Relaxed structures: Pnma CaZrO3(100) on Pm-3m TlBr(110)

1 cell of CaZrO3(100) on 2 of TlBr(110), with [001] along [1-10]; the film is strained by +0.3% and −1.2% in the plane and +0.3% along its normal. The learned potential PET-MAD placed the film on the substrate, for up to three pairs of terminations. DFT then relaxed up to 6 Å on each side of the interface, with the rest of the substrate held and the rest of the film rigid, and the same atoms of each slab alone.

The interface (14 Br, 14 Ca, 42 O, 14 Tl and 14 Zr atoms), relaxed in r2SCAN+rVV10:
98
Lattice="0 5.5893 0 -7.9045 0 0 0 0 51.2" pbc="T T F"
Br -5.946 2.802 6.562
Br -1.994 2.802 6.562
Tl -3.969 5.584 6.556
Tl -0.016 5.584 6.556
Br -5.939 0.004 9.299
Br -1.987 0.004 9.299
Tl -3.958 2.798 9.307
Tl -0.005 2.798 9.307
Tl -3.952 0 12.179
Tl 0 0 12.179
Br -5.928 2.795 12.179
Br -1.976 2.795 12.179
Br -5.928 0 14.974
Br -1.976 0 14.974
Tl -3.952 2.795 14.974
Tl 0 2.795 14.974
Tl -3.952 0 17.769
Tl 0 0 17.769
Br -5.928 2.795 17.769
Br -1.976 2.795 17.769
Tl -3.951 2.751 20.442
Br -5.91 0.003 20.493
Br -1.992 0.003 20.492
Tl -7.902 2.841 20.857
Tl -3.948 5.459 23.099
Tl -7.903 0.077 23.536
Br -5.76 2.882 23.664
Br -2.14 2.882 23.662
O -6.221 0.208 25.453
O -1.685 0.208 25.452
Ca -3.954 1.154 26.142
O -0.001 3.372 26.197
Zr -6.013 4.09 26.405
Zr -1.893 4.09 26.405
O -3.953 4.434 26.525
Ca -0.001 1.206 26.716
O -5.488 2.261 27.518
O -2.418 2.261 27.517
O -6.347 5.021 28.171
O -1.559 5.022 28.171
Ca -3.953 3.881 28.923
O -0.001 1.781 29.043
Zr -5.917 1.201 29.267
Zr -1.99 1.202 29.266
O -3.953 0.546 29.491
Ca -0.001 4.048 29.607
O -5.46 2.86 30.429
O -2.446 2.86 30.429
O -6.383 0.074 31
O -1.526 0.074 31.002
Ca -3.95 1.249 31.855
O 0 3.357 31.912
Zr -5.93 3.974 32.159
Zr -1.978 3.975 32.16
O -3.956 4.592 32.407
Ca -0.004 1.11 32.463
O -5.477 2.284 33.318
O -2.429 2.285 33.317
O -6.383 5.08 33.891
O -1.525 5.079 33.891
Ca -3.957 3.904 34.747
O -0.003 1.797 34.805
Zr -5.929 1.179 35.049
Zr -1.978 1.179 35.051
O -3.952 0.561 35.296
Ca -7.903 4.045 35.354
O -5.478 2.868 36.208
O -2.433 2.869 36.208
O -6.383 0.074 36.782
O -1.526 0.074 36.784
Ca -3.95 1.249 37.637
O 0 3.357 37.694
Zr -5.93 3.974 37.94
Zr -1.978 3.975 37.941
Ca -0.004 1.11 38.245
O -3.956 4.592 38.189
O -5.477 2.284 39.1
O -2.429 2.285 39.098
O -6.398 5.098 39.656
O -1.513 5.097 39.657
Ca -3.954 3.899 40.46
O -0.002 1.801 40.656
Zr -5.927 1.138 40.853
Zr -1.98 1.138 40.854
O -3.954 0.562 41.11
Ca -0.001 4.077 41.155
O -5.51 2.957 41.885
O -2.399 2.957 41.885
O -6.348 0.081 42.567
O -1.562 0.082 42.57
Ca -3.954 1.101 43.596
O -0.002 3.644 43.607
Zr -5.828 3.798 43.647
Zr -2.081 3.798 43.647
Ca -0.002 1.297 43.889
O -3.953 4.532 44.103
O -5.795 2.091 44.561
O -2.114 2.092 44.563

The strained slab of Pnma CaZrO3(100) alone (14 Ca, 42 O and 14 Zr atoms), relaxed in r2SCAN+rVV10:
70
Lattice="0 5.5893 0 -7.9045 0 0 0 0 33.6" pbc="T T F"
O -6.07 0.236 7.281
O -1.834 0.237 7.285
O -0.001 3.383 7.735
Ca -3.953 1.035 7.942
Zr -6.035 4.123 8.195
Zr -1.871 4.123 8.196
O -3.953 4.267 8.214
Ca -7.902 1.224 8.27
O -5.514 2.252 9.277
O -2.396 2.253 9.279
O -6.361 4.973 9.953
O -1.55 4.97 9.957
Ca -3.952 3.835 10.677
O -0.002 1.772 10.751
Zr -5.931 1.193 10.997
Zr -1.976 1.193 10.996
O -3.954 0.526 11.182
Ca -0.001 4.026 11.394
O -5.463 2.829 12.185
O -2.445 2.827 12.186
O -6.383 0.05 12.749
O -1.526 0.051 12.751
Ca -3.95 1.225 13.604
O -0.001 3.333 13.661
Zr -5.93 3.95 13.908
Zr -1.979 3.951 13.909
Ca -0.004 1.086 14.213
O -3.956 4.568 14.156
O -5.477 2.26 15.067
O -2.429 2.261 15.066
O -6.383 5.056 15.641
O -1.526 5.055 15.64
Ca -3.957 3.88 16.496
O -0.003 1.773 16.555
Zr -5.93 1.155 16.799
Zr -1.978 1.155 16.8
O -3.952 0.537 17.045
Ca -7.903 4.021 17.103
O -5.478 2.844 17.958
O -2.434 2.845 17.958
O -6.383 0.05 18.531
O -1.526 0.051 18.533
Ca -3.95 1.225 19.386
O -0.001 3.333 19.443
Zr -5.93 3.95 19.689
Zr -1.979 3.951 19.691
O -3.956 4.568 19.938
Ca -0.004 1.086 19.994
O -5.477 2.26 20.849
O -2.429 2.261 20.848
O -6.398 5.074 21.405
O -1.514 5.073 21.407
Ca -3.955 3.875 22.209
O -0.003 1.778 22.405
Zr -5.928 1.114 22.602
Zr -1.981 1.114 22.604
O -3.954 0.538 22.859
Ca -0.001 4.054 22.904
O -5.511 2.933 23.634
O -2.4 2.933 23.634
O -6.348 0.057 24.317
O -1.563 0.059 24.32
Ca -3.955 1.077 25.346
O -0.002 3.621 25.357
Zr -5.829 3.774 25.396
Zr -2.082 3.774 25.396
Ca -0.003 1.273 25.638
O -3.954 4.508 25.852
O -5.795 2.067 26.31
O -2.115 2.068 26.312
